Relaxed structures from a DFT study of an ordered monolayer of the phosphonic acid C12H27O3P (R-PO(OH)2 → RPO3* + H2, R = dodecyl) on bare Ta(110)

They can include metastable forms, forms that only their symmetry keeps from distorting, and reference structures, such as a clean host or a free molecule. Many lattices were held, and may come from another functional. Learned potentials proposed many of the starting structures, and made any amorphous part.

A slab (24 C, 50 H, 6 O, 2 P and 20 Ta atoms), relaxed in rev-vdW-DF2 with the first 10 atoms held:
102
Lattice="-6.6556 2.6893 0 -0.9508 -5.3786 0 0 0 42" pbc="T T F"
Ta -2.852 -4.034 1
Ta -6.656 -1.345 1
Ta -3.803 -1.345 1
Ta -0.951 -1.345 1
Ta -4.754 1.345 1
Ta -4.754 -2.689 3.329
Ta -1.902 -2.689 3.329
Ta -5.705 0 3.329
Ta -2.852 0 3.329
Ta 0 0 3.329
Ta -2.893 -4.045 5.617
Ta -3.817 -1.333 5.646
Ta -0.909 -1.302 5.605
Ta -6.677 -1.352 5.7
Ta -4.753 1.332 5.688
Ta -1.985 -2.547 7.687
Ta -4.721 -2.719 7.961
Ta -5.777 -0.081 8.088
Ta -2.83 0.048 8.051
Ta -6.597 2.59 8.11
O -6.827 -1.331 9.721
O -4.183 -0.217 9.725
O -2.122 -2.399 9.84
O -1.481 0.415 9.755
O -6.114 1.297 9.94
O -4.722 -3.093 10.124
P -1.605 -3.748 10.313
P -4.659 1.091 10.462
C -1.58 -3.753 12.118
C -4.584 0.722 12.228
H -1.753 -1.603 12.269
H -7.178 -1.156 12.413
H -5.127 -0.227 12.389
H -3.516 0.507 12.422
H -2.087 -4.668 12.47
H -3.27 -2.451 12.548
H -5.628 -2.574 12.765
C -2.185 -2.497 12.756
H -6.194 1.923 13.002
C -5.1 1.847 13.124
C -1.902 -2.486 14.257
H -0.806 -2.526 14.413
H -2.082 -0.35 14.556
C -4.762 1.69 14.607
H -4.615 -3.757 14.73
H -2.297 -3.415 14.715
H -3.562 -1.252 14.909
H -5.876 -1.574 15.006
C -2.46 -1.286 15.014
H -5.172 0.735 14.992
H -7.352 -2.48 15.343
C -6.25 -2.523 15.44
C -2.078 -1.321 16.493
H -0.975 -1.372 16.581
C -5.868 -2.576 16.918
H -2.453 -2.263 16.942
H -2.222 0.805 16.858
H -4.766 -2.628 17.01
H -3.695 -0.092 17.245
H -6.019 -0.445 17.255
C -2.591 -0.138 17.308
H -5.3 1.865 17.367
H -0.833 -4.028 17.652
C -6.384 -1.382 17.721
H -1.059 -0.263 18.83
C -2.163 -0.201 18.773
H -3.23 -3.454 19.154
H -4.857 -1.468 19.25
C -5.961 -1.416 19.189
H -2.537 -1.143 19.222
H -6.088 0.717 19.542
H -3.751 1.037 19.568
C -2.646 0.982 19.608
H -6.33 -2.351 19.655
H -0.901 -2.859 19.961
C -6.452 -0.221 20.007
C -3.142 -4.467 21.065
H -2.038 -4.529 21.101
H -3.253 -2.342 21.455
C -6 -0.274 21.466
H -4.894 -0.328 21.504
H -2.557 -0.032 21.516
C -3.612 -3.287 21.911
H -4.718 -3.23 21.885
H -6.359 -1.217 21.924
H -6.116 1.852 21.858
H -0.926 -1.727 22.278
C -6.476 0.906 22.31
C -3.139 -3.359 23.362
H -2.036 -3.415 23.381
H -3.492 -4.305 23.813
H -3.263 -1.224 23.782
C -6.009 0.832 23.764
H -4.904 0.794 23.786
H -7.13 -2.417 24.199
C -3.613 -2.18 24.208
H -4.713 -2.137 24.248
H -6.35 -0.123 24.207
C -6.503 1.995 24.62
H -0.947 -0.678 24.671
H -3.241 -2.243 25.242
H -6.119 1.934 25.65

A slab (24 C, 50 H, 6 O, 2 P and 20 Ta atoms), relaxed in rev-vdW-DF2 with the first 10 atoms held:
102
Lattice="-6.6556 2.6893 0 -0.9508 -5.3786 0 0 0 42" pbc="T T F"
Ta -2.852 -4.034 1
Ta -6.656 -1.345 1
Ta -3.803 -1.345 1
Ta -0.951 -1.345 1
Ta -4.754 1.345 1
Ta -4.754 -2.689 3.329
Ta -1.902 -2.689 3.329
Ta -5.705 0 3.329
Ta -2.852 0 3.329
Ta 0 0 3.329
Ta -2.85 -4.009 5.633
Ta -6.642 -1.323 5.613
Ta -3.805 -1.355 5.672
Ta -0.974 -1.346 5.654
Ta -4.762 1.321 5.67
Ta -0.982 -5.277 7.823
Ta -2.811 -0.001 7.869
Ta -4.819 -2.737 8.012
Ta -1.859 -2.663 8.099
Ta -5.71 -0.11 8.058
O -5.284 1.58 9.384
O -3.354 -2.795 9.67
O -1.405 -4.963 10.022
O -0.749 -2.194 9.986
O -5.283 -1.292 9.984
O -2.993 -0.248 10.022
P -3.804 -1.478 10.42
P -6.56 1.733 10.367
H -2.49 -2.322 12.115
H -5.005 1.353 12.098
C -6.068 1.648 12.104
C -3.506 -1.881 12.152
H -4.188 -2.7 12.44
H -6.697 -1.604 12.35
H -6.627 0.816 12.568
H -3.05 0.159 12.676
H -1.626 -4.839 12.897
C -7.21 -2.422 12.887
C -3.561 -0.711 13.13
H -4.611 -0.414 13.292
H -5.604 -2.815 14.284
C -6.68 -2.556 14.318
H -1.857 -1.283 14.338
C -2.921 -1.016 14.482
H -6.397 -0.44 14.697
H -6.224 1.963 14.813
H -3.402 -1.904 14.936
H -3.522 -4.319 14.952
C -6.863 -1.314 15.192
H -1.285 -3.764 15.279
C -3.036 0.174 15.43
H -4.105 0.431 15.561
H -5.184 -1.734 16.491
C -6.258 -1.484 16.589
H -1.332 -0.294 16.681
C -2.404 -0.046 16.8
H -5.948 0.618 17.004
H -6.724 -2.36 17.083
H -3.04 -3.328 17.219
H -2.868 -0.927 17.284
C -6.409 -0.262 17.494
H -0.827 -2.704 17.609
C -3.502 -4.208 17.711
H -3.624 1.418 17.822
H -4.709 -0.712 18.758
C -5.781 -0.456 18.876
H -1.808 -4.655 18.98
C -2.879 -4.4 19.091
H -5.439 1.638 19.309
H -6.246 -1.333 19.368
H -2.546 -2.304 19.502
H -2.396 0.103 19.584
C -5.913 0.761 19.793
H -0.326 -1.669 19.91
C -3.021 -3.176 19.993
H -4.093 -2.917 20.096
H -4.221 0.273 21.053
C -5.287 0.546 21.172
H -1.341 -3.652 21.27
C -2.409 -3.377 21.377
H -5.862 -2.747 21.615
H -5.768 -0.326 21.658
H -2.025 -1.291 21.802
H -2.895 -4.244 21.866
C -5.399 1.76 22.095
H -6.463 2.037 22.216
C -2.529 -2.153 22.284
H -3.594 -1.865 22.377
H -3.715 1.232 23.341
C -4.772 1.529 23.471
H -0.879 -2.686 23.57
C -1.934 -2.372 23.675
H -5.307 -1.758 23.928
H -5.27 0.669 23.957
H -1.506 -0.277 24.101
H -2.455 -3.217 24.164
C -5.806 -2.629 24.386
H -6.853 -2.346 24.58
C -2.018 -1.135 24.569
H -3.065 -0.84 24.743
H -5.323 -2.816 25.359
H -1.549 -1.31 25.55

A slab (24 C, 50 H, 6 O, 2 P and 20 Ta atoms), relaxed in rev-vdW-DF2 with the first 10 atoms held:
102
Lattice="-6.6556 2.6893 0 -0.9508 -5.3786 0 0 0 42" pbc="T T F"
Ta -2.852 -4.034 1
Ta -6.656 -1.345 1
Ta -3.803 -1.345 1
Ta -0.951 -1.345 1
Ta -4.754 1.345 1
Ta -4.754 -2.689 3.329
Ta -1.902 -2.689 3.329
Ta -5.705 0 3.329
Ta -2.852 0 3.329
Ta 0 0 3.329
Ta -6.696 -1.378 5.588
Ta -4.694 1.383 5.629
Ta -2.858 -4.04 5.712
Ta -3.787 -1.356 5.666
Ta -0.957 -1.335 5.663
Ta -5.698 -0.057 7.641
Ta -0.952 -5.341 7.982
Ta -1.832 -2.625 8.02
Ta -2.89 -0.02 8.054
Ta -4.713 -2.705 8.186
O -6.759 0.992 9.444
O -4.746 -0.495 9.561
O -3.081 -2.68 9.815
O -1.101 -4.158 9.858
O -5.558 -3.331 10.167
O -2.403 0.155 10.185
P -5.405 0.753 10.26
P -2.518 -3.986 10.486
H -6.121 -0.689 11.988
C -5.665 0.317 11.983
C -2.486 -3.74 12.274
H -4.475 -2.849 12.298
H -0.837 -1.279 12.319
H -4.645 0.209 12.397
H -1.468 -3.466 12.588
H -3.172 -1.707 12.605
H -6.027 2.347 12.625
H -1.737 0.641 12.695
C -3.511 -2.736 12.825
C -6.482 1.348 12.763
C -3.686 -2.959 14.328
C -6.578 1.031 14.258
H -6.973 0.005 14.395
H -4.067 -3.988 14.489
H -5.607 -1.981 14.541
H -1.81 -0.654 14.575
H -5.561 1.019 14.695
H -2.696 -2.934 14.824
H -1.347 -5.029 14.915
H -4.224 -0.947 14.922
C -4.615 -1.978 15.033
C -0.801 -0.675 15.03
C -4.775 -2.309 16.518
C -0.935 -1.001 16.517
H -5.179 -3.336 16.618
H -1.339 -2.026 16.632
H -6.669 -1.308 16.814
H -2.829 0.01 16.794
H -3.775 -2.336 16.993
H -6.589 1.669 16.986
H -2.371 -4.375 17.178
H -5.26 -0.314 17.196
C -5.668 -1.34 17.286
C -1.831 -0.021 17.274
C -5.814 -1.701 18.764
H -2.403 -1.393 18.845
C -1.99 -0.369 18.754
H -6.226 -2.726 18.851
H -3.88 0.646 19.045
H -1.044 -3.375 19.076
H -4.812 -1.741 19.232
H -0.993 -0.405 19.232
H -3.417 -3.753 19.447
C -6.699 -0.734 19.548
H -6.281 0.289 19.473
C -2.883 0.602 19.524
C -6.85 -1.114 21.021
C -3.041 0.228 20.997
H -7.272 -2.135 21.093
H -3.465 -0.794 21.07
H -2.068 -2.772 21.344
H -4.916 1.262 21.314
H -5.848 -1.172 21.488
H -2.042 0.17 21.469
H -4.439 -3.166 21.734
C -1.07 -2.838 21.818
H -0.641 -1.818 21.758
C -3.919 1.193 21.791
H -1.663 -4.254 23.336
C -1.23 -3.237 23.285
H -4.518 -0.224 23.305
C -4.084 0.793 23.257
H -3.105 -2.181 23.634
H -5.959 1.849 23.601
H -3.089 0.717 23.73
H -6.889 -0.621 23.755
H -5.466 -2.61 24.074
C -2.102 -2.269 24.081
H -1.66 -1.259 24.098
C -4.958 1.759 24.052
H -2.227 -2.596 25.125
H -5.087 1.429 25.095

A slab (12 C, 25 H, 3 O, 1 P and 12 Ta atoms), relaxed in rev-vdW-DF2 with the first 6 atoms held:
53
Lattice="4.754 2.6893 0 -3.8032 2.6893 0 0 0 42" pbc="T T F"
Ta -1.902 1.345 1
Ta 0.951 1.345 1
Ta 0 4.034 1
Ta 0 0 3.329
Ta -0.951 2.689 3.329
Ta 1.902 2.689 3.329
Ta -1.9 1.345 5.65
Ta 0.943 1.322 5.624
Ta 0.018 4.05 5.631
Ta 1.902 2.636 7.982
Ta -0.899 2.704 8.019
Ta -3.788 2.692 8.108
O 2.226 2.9 10.008
O -1.051 2.348 10.057
O 1.184 5.199 10.145
P 2.409 4.34 10.567
H 1.222 2.438 12.368
C 2.49 4.191 12.354
H -1.299 1.004 12.565
H -2.207 2.517 12.786
H 0.375 3.928 12.784
C 1.324 3.381 12.938
H 0.298 1.292 14.426
C 1.529 3.071 14.422
H 2.497 2.546 14.548
H -0.551 2.752 14.947
C 0.416 2.217 15.027
H 1.624 4.015 14.994
C 0.673 1.837 16.485
H 4.175 2.76 16.477
H 1.638 1.295 16.555
C -0.432 0.977 17.098
H -1.394 1.527 17.056
H 0.802 2.757 17.089
C -0.146 0.559 18.54
H -0.457 4.177 18.528
H -2.989 2.696 18.577
H 2.547 2.944 19.13
H 0.006 1.464 19.161
C 3.506 2.387 19.156
H -1.261 2.885 20.594
H 0.957 4.087 20.615
C 0.001 4.646 20.592
H 1.743 1.655 21.184
H 3.969 2.856 21.217
C -1.102 3.789 21.215
H -2.078 1.592 22.676
H 0.151 2.815 22.683
C -0.807 3.368 22.656
C -1.916 2.511 23.265
H -2.873 3.057 23.288
H -0.652 4.272 23.274
H -1.677 2.21 24.297

A slab (12 C, 25 H, 3 O, 1 P and 12 Ta atoms), relaxed in rev-vdW-DF2 with the first 6 atoms held:
53
Lattice="4.754 2.6893 0 -3.8032 2.6893 0 0 0 42" pbc="T T F"
Ta -1.902 1.345 1
Ta 0.951 1.345 1
Ta 0 4.034 1
Ta 0 0 3.329
Ta -0.951 2.689 3.329
Ta 1.902 2.689 3.329
Ta 0.966 1.374 5.616
Ta -0.011 4.017 5.671
Ta 2.833 4.026 5.673
Ta 0.007 0.053 7.764
Ta -0.941 2.634 8.022
Ta 1.921 2.594 8.042
O 2.106 4.513 9.455
O 3.519 2.451 9.905
O 0.435 2.683 9.9
P 0.811 4.139 10.299
H -2.218 3.258 11.868
C 1.252 4.208 12.036
H 2.055 3.455 12.149
H -0.046 0.939 12.427
C -3.029 2.893 12.526
H 0.384 3.846 12.618
H 2.504 1.902 13.933
H -1.709 2.091 14.039
C -2.545 2.816 13.976
H 0.867 2.185 14.531
C 1.707 1.464 14.566
H -3.351 2.394 14.609
C 2.214 1.34 16.004
H 3.453 3.117 15.983
H -0.746 3.309 16.034
H 1.419 0.895 16.634
C 2.663 2.667 16.617
H 1.818 3.384 16.598
H -0.335 1.618 18.03
C 3.181 2.529 18.049
H 0.222 4.5 18.067
C -1.122 1.165 18.665
H -1.968 1.881 18.65
H 2.392 2.078 18.683
H 0.245 0.311 20.111
C -0.603 1.024 20.096
H 0.636 2.803 20.096
C -0.162 2.35 20.719
H -1.007 3.066 20.691
H 3.365 3.254 20.726
H 1.18 1.496 22.184
C 0.337 2.212 22.159
H 1.583 4.007 22.18
H -0.461 1.762 22.779
C 0.772 3.544 22.769
H -0.065 4.262 22.793
H 1.135 3.42 23.801

A slab (12 C, 25 H, 3 O, 1 P and 12 Ta atoms), relaxed in rev-vdW-DF2 with the first 6 atoms held:
53
Lattice="4.754 2.6893 0 -3.8032 2.6893 0 0 0 42" pbc="T T F"
Ta -1.902 1.345 1
Ta 0.951 1.345 1
Ta 0 4.034 1
Ta 0 0 3.329
Ta -0.951 2.689 3.329
Ta 1.902 2.689 3.329
Ta 0.019 4.056 5.605
Ta 0.948 1.331 5.682
Ta 2.838 4.021 5.674
Ta -0.9 2.742 7.782
Ta 4.634 2.644 7.996
Ta 1.852 2.673 8.025
O -0.772 1.388 9.659
O -1.977 3.579 9.679
O 1.452 4.09 9.888
P -1.988 2.139 10.279
H 3.628 2.761 12.023
C -1.766 2.146 12.062
H -0.792 2.637 12.245
H -2.548 2.78 12.518
H 1.955 2.986 12.534
C 2.972 3.409 12.635
C 3.423 3.371 14.096
H 0.272 3.997 14.073
H -0.315 1.118 14.173
H 2.416 1.531 14.641
C 3.435 1.965 14.694
H 2.77 4.026 14.706
H 0.786 2.56 16.125
C 0.125 4.623 16.14
H 1.142 5.063 16.188
H -0.865 2.784 16.714
C 0.153 3.222 16.75
H 3.289 2.591 16.761
H 1.319 1.137 18.186
C 0.663 3.201 18.19
H 1.681 3.639 18.224
H -0.329 1.37 18.78
C 0.691 1.804 18.809
H 0.032 3.866 18.812
C 1.205 1.791 20.248
H 2.228 2.216 20.275
H -1.968 2.408 20.26
H 0.584 2.469 20.865
H -3.613 2.667 20.851
C -2.588 3.089 20.879
C -2.074 3.071 22.319
H -1.046 3.479 22.343
H 3.274 3.66 22.348
H 1.117 1.069 22.932
C -2.093 1.673 22.937
H 1.635 3.958 22.966
H -1.706 1.676 23.967

A slab (24 C, 50 H, 6 O, 2 P and 28 Ta atoms), relaxed in rev-vdW-DF2 with the first 14 atoms held:
110
Lattice="-9.5081 2.6893 0 -0.9508 -5.3786 0 0 0 42" pbc="T T F"
Ta -2.852 -4.034 1
Ta -9.508 -1.345 1
Ta -6.656 -1.345 1
Ta -3.803 -1.345 1
Ta -0.951 -1.345 1
Ta -7.606 1.345 1
Ta -4.754 1.345 1
Ta -7.606 -2.689 3.329
Ta -4.754 -2.689 3.329
Ta -1.902 -2.689 3.329
Ta -8.557 0 3.329
Ta -5.705 0 3.329
Ta -2.852 0 3.329
Ta 0 0 3.329
Ta -5.686 -4.03 5.605
Ta -2.824 -4.024 5.643
Ta -6.678 -1.358 5.628
Ta -7.63 1.353 5.623
Ta -3.785 -1.354 5.68
Ta -0.966 -1.353 5.651
Ta -9.516 -1.341 5.667
Ta -5.704 0.022 7.699
Ta -7.599 -2.76 8.049
Ta -4.794 -2.727 8.082
Ta -1.894 -2.693 8.085
Ta -8.529 0.041 8.055
Ta -0.033 -0.023 8.076
Ta -2.839 0.057 8.059
O -7.703 -2.644 10.105
O -2.1 -2.52 10.145
O -10.236 -2.42 10.122
O -4.637 -2.325 10.101
O -8.728 -0.319 10.05
O -3.177 -0.217 10.068
P -8.899 -1.776 10.589
P -3.316 -1.674 10.609
H -7.163 -0.259 11.979
H -1.896 0.056 12.278
C -8.834 -1.602 12.371
C -3.357 -1.541 12.403
H -9.704 -0.975 12.634
H -4.287 -0.99 12.632
H -3.46 -2.553 12.835
C -7.518 -0.916 12.795
H -8.976 -2.585 12.851
H -6.735 -1.682 12.936
H -1.249 -1.449 12.928
C -2.134 -0.787 12.953
H -6.026 1.243 13.562
H -8.491 0.669 13.882
H -1.825 -4.077 14.104
C -7.678 -0.066 14.055
C -2.355 -0.241 14.367
H -3.247 0.416 14.359
C -6.402 0.681 14.441
H -5.611 -0.052 14.694
C -2.104 -4.822 14.874
H -8.015 -0.692 14.902
H -0.278 -0.115 14.974
H -2.587 -1.067 15.069
H -5.869 -2.446 15.189
H -8.332 -2.998 15.351
C -6.603 1.637 15.616
H -0.778 -2.635 15.824
C -6.283 -3.012 16.048
H -3.191 -3.392 16.075
C -2.337 -4.086 16.194
H -5.511 -3.757 16.322
H -7.009 1.074 16.479
C -1.107 -3.298 16.649
H -9.776 -1.31 16.826
H -4.816 -0.766 16.848
H -2.634 -4.805 16.982
H -7.283 -1.319 16.954
C -6.51 -2.065 17.226
H -9.257 1.648 17.495
H -2.164 -1.742 17.716
C -5.25 -1.337 17.693
C -1.336 -2.453 17.902
H -4.483 -2.083 17.98
H -6.934 -2.638 18.073
C -9.601 1.013 18.336
H -8.776 0.301 18.534
H -3.816 0.915 18.521
H -6.28 0.343 18.583
H -1.673 -3.103 18.733
C -5.506 -0.396 18.87
H -9.166 -2.097 19.161
H -1.126 -0.078 19.364
C -4.261 0.343 19.36
C -0.313 -0.8 19.569
H -5.937 -0.973 19.71
H -3.495 -0.393 19.667
C -9.517 -2.729 20.001
H -6.257 -3.349 20.213
H -3.777 -2.777 20.208
H -7.752 1.927 20.199
H -0.669 -1.428 20.41
C -5.494 -4.086 20.525
H -8.095 -0.458 20.845
H -1.026 -3.818 21.039
C -4.247 -3.355 21.021
C -9.724 -1.855 21.238
H -3.495 -4.068 21.397
H -4.996 0.721 21.357
C -8.458 -1.108 21.659
H -4.481 -2.654 21.838
H -7.647 -1.813 21.907
H -10.08 -2.486 22.073
H -8.632 -0.473 22.542

A slab (24 C, 50 H, 6 O, 2 P and 28 Ta atoms), relaxed in rev-vdW-DF2 with the first 14 atoms held:
110
Lattice="-9.5081 2.6893 0 -0.9508 -5.3786 0 0 0 42" pbc="T T F"
Ta -2.852 -4.034 1
Ta -9.508 -1.345 1
Ta -6.656 -1.345 1
Ta -3.803 -1.345 1
Ta -0.951 -1.345 1
Ta -7.606 1.345 1
Ta -4.754 1.345 1
Ta -7.606 -2.689 3.329
Ta -4.754 -2.689 3.329
Ta -1.902 -2.689 3.329
Ta -8.557 0 3.329
Ta -5.705 0 3.329
Ta -2.852 0 3.329
Ta 0 0 3.329
Ta -3.801 -1.365 5.608
Ta -6.651 -1.306 5.58
Ta -0.935 -1.344 5.601
Ta -5.696 -4.029 5.688
Ta -2.864 -4.039 5.693
Ta -9.515 -1.354 5.676
Ta -7.595 1.354 5.705
Ta -1.847 -2.645 7.86
Ta -7.462 -2.53 7.882
Ta -5.732 -0.04 7.91
Ta -0.062 -0.044 7.947
Ta -2.959 -0.154 8.022
Ta -8.598 0.002 8.038
Ta -4.657 -2.593 8.105
O -8.962 -2.545 9.543
O -1.864 -3.912 9.598
O -6.05 1.324 9.618
O -4.15 -2.857 10.148
O -2.899 -0.007 10.137
O -8.366 0.393 10.202
P -7.429 1.591 10.336
P -3.195 -4.029 10.461
H -6.842 -1.596 11.32
H -1.078 -2.559 11.831
C -8.097 -3.234 12.021
H -5.946 -2.947 12.002
C -6.854 -2.335 12.143
C -2.667 -3.997 12.172
H -2.043 -4.901 12.303
H -9.012 -2.677 12.299
H -2.561 -1.858 12.5
C -1.89 -2.735 12.562
H -7.08 1.264 12.681
H -3.56 -4.135 12.808
H -5.301 -0.175 12.857
C -6.814 -1.603 13.485
H -7.674 -0.905 13.538
C -5.514 -0.831 13.725
H -9.388 1.427 13.72
H -4.667 -1.544 13.767
C -1.302 -2.87 13.967
H -10.081 -1.015 13.976
H -6.963 -2.325 14.313
H -5.017 -3.92 14.452
C -0.622 -1.6 14.469
H -1.37 -0.786 14.542
H -2.098 -3.163 14.679
C -5.556 -0.006 15.014
H -6.407 0.702 14.966
C -4.275 0.778 15.301
H -3.416 0.079 15.35
H -9.066 -2.763 15.608
H -8.652 0.137 15.729
C -9.438 0.912 15.819
H -5.774 -0.676 15.869
H -3.781 -2.337 16.041
C -8.823 2.204 16.356
H -1.061 -5.099 16.467
H -6.145 -3.077 16.531
C -5.293 -3.783 16.592
H -0.656 -2.171 16.555
C -4.013 -3.004 16.895
H -3.162 -3.711 16.967
H -4.572 0.921 17.441
H -7.809 -1.587 17.519
H -2.536 -0.769 17.615
H -7.28 1.292 17.568
C -8.102 2.025 17.69
H -4.934 -1.455 18.089
C -4.092 -2.17 18.173
C -8.493 -2.05 18.258
H -9.32 -1.325 18.392
H -8.798 1.576 18.425
C -2.807 -1.401 18.485
H -1.971 -2.117 18.612
H -4.34 -2.827 19.029
H -2.267 -4.518 19.191
H -6.913 -2.935 19.439
H -6.586 -0.418 19.453
C -7.759 -2.235 19.585
H -3.748 0.191 19.597
C -2.915 -0.524 19.733
C -1.628 0.238 20.047
C -7.241 -0.929 20.186
H -8.435 -2.727 20.31
H -0.8 -0.456 20.267
H -8.093 -0.241 20.356
H -3.196 -1.153 20.597
H -2.7 -4.478 20.918
H -5.619 -1.8 21.317
H -5.305 0.719 21.402
C -6.475 -1.122 21.496
C -5.978 0.191 22.098
H -7.126 -1.642 22.223
H -6.819 0.869 22.318
H -5.427 0.026 23.037

A slab (24 C, 50 H, 6 O, 2 P and 28 Ta atoms), relaxed in rev-vdW-DF2 with the first 14 atoms held:
110
Lattice="-9.5081 2.6893 0 -0.9508 -5.3786 0 0 0 42" pbc="T T F"
Ta -2.852 -4.034 1
Ta -9.508 -1.345 1
Ta -6.656 -1.345 1
Ta -3.803 -1.345 1
Ta -0.951 -1.345 1
Ta -7.606 1.345 1
Ta -4.754 1.345 1
Ta -7.606 -2.689 3.329
Ta -4.754 -2.689 3.329
Ta -1.902 -2.689 3.329
Ta -8.557 0 3.329
Ta -5.705 0 3.329
Ta -2.852 0 3.329
Ta 0 0 3.329
Ta -3.802 -1.365 5.609
Ta -6.652 -1.306 5.581
Ta -0.936 -1.345 5.602
Ta -5.697 -4.03 5.689
Ta -2.865 -4.039 5.693
Ta -9.514 -1.353 5.675
Ta -7.595 1.354 5.704
Ta -1.848 -2.649 7.861
Ta -7.465 -2.533 7.885
Ta -5.735 -0.04 7.914
Ta -0.064 -0.041 7.947
Ta -2.96 -0.156 8.023
Ta -8.599 0 8.035
Ta -4.659 -2.594 8.106
O -8.966 -2.552 9.542
O -1.868 -3.912 9.602
O -6.054 1.319 9.628
O -2.904 -0.009 10.137
O -4.156 -2.861 10.15
O -8.372 0.385 10.201
P -7.436 1.584 10.339
P -3.2 -4.032 10.464
H -6.866 -1.597 11.316
H -1.098 -2.552 11.852
C -8.119 -3.233 12.023
H -5.969 -2.936 12.02
C -6.881 -2.327 12.146
C -2.677 -4.005 12.178
H -2.046 -4.904 12.306
H -9.039 -2.679 12.291
H -2.589 -1.867 12.517
C -1.912 -2.738 12.578
H -7.102 1.27 12.689
H -3.572 -4.153 12.809
H -5.348 -0.151 12.852
C -6.858 -1.582 13.481
H -7.721 -0.887 13.518
C -5.563 -0.801 13.724
H -4.712 -1.509 13.776
H -9.426 1.435 13.762
C -1.331 -2.875 13.987
H -10.102 -1.013 13.995
H -7.012 -2.294 14.315
H -5.08 -3.881 14.445
C -0.665 -1.602 14.502
H -1.421 -0.794 14.572
H -2.129 -3.18 14.691
H -6.475 0.735 14.949
C -5.619 0.033 15.006
C -4.344 0.824 15.298
H -3.483 0.127 15.36
H -9.125 -2.763 15.671
H -8.705 0.134 15.774
H -5.84 -0.633 15.864
C -9.494 0.907 15.859
H -3.853 -2.29 16.035
C -8.888 2.197 16.409
H -1.129 -5.108 16.517
H -6.226 -3.023 16.511
C -5.375 -3.729 16.584
H -0.719 -2.181 16.586
C -4.097 -2.948 16.893
H -3.247 -3.655 16.982
H -4.661 0.981 17.434
H -7.884 -1.601 17.588
H -2.628 -0.705 17.609
H -7.358 1.277 17.631
C -8.178 2.012 17.749
H -5.03 -1.386 18.061
C -4.19 -2.101 18.162
C -8.569 -2.067 18.325
H -9.395 -1.341 18.464
C -2.907 -1.332 18.48
H -8.881 1.562 18.476
H -2.074 -2.049 18.616
H -4.449 -2.749 19.022
H -2.36 -4.459 19.171
H -6.996 -2.97 19.501
H -6.638 -0.457 19.505
C -7.832 -2.259 19.65
H -3.85 0.27 19.577
C -3.019 -0.447 19.721
C -1.731 0.314 20.035
C -7.292 -0.959 20.245
H -0.909 -0.381 20.275
H -8.511 -2.741 20.38
H -8.132 -0.26 20.425
H -3.306 -1.069 20.59
H -2.807 -4.386 20.894
H -5.665 -1.842 21.36
H -5.344 0.677 21.45
C -6.516 -1.161 21.548
C -6.01 0.149 22.15
H -7.163 -1.681 22.278
H -6.848 0.827 22.381
H -5.451 -0.021 23.083
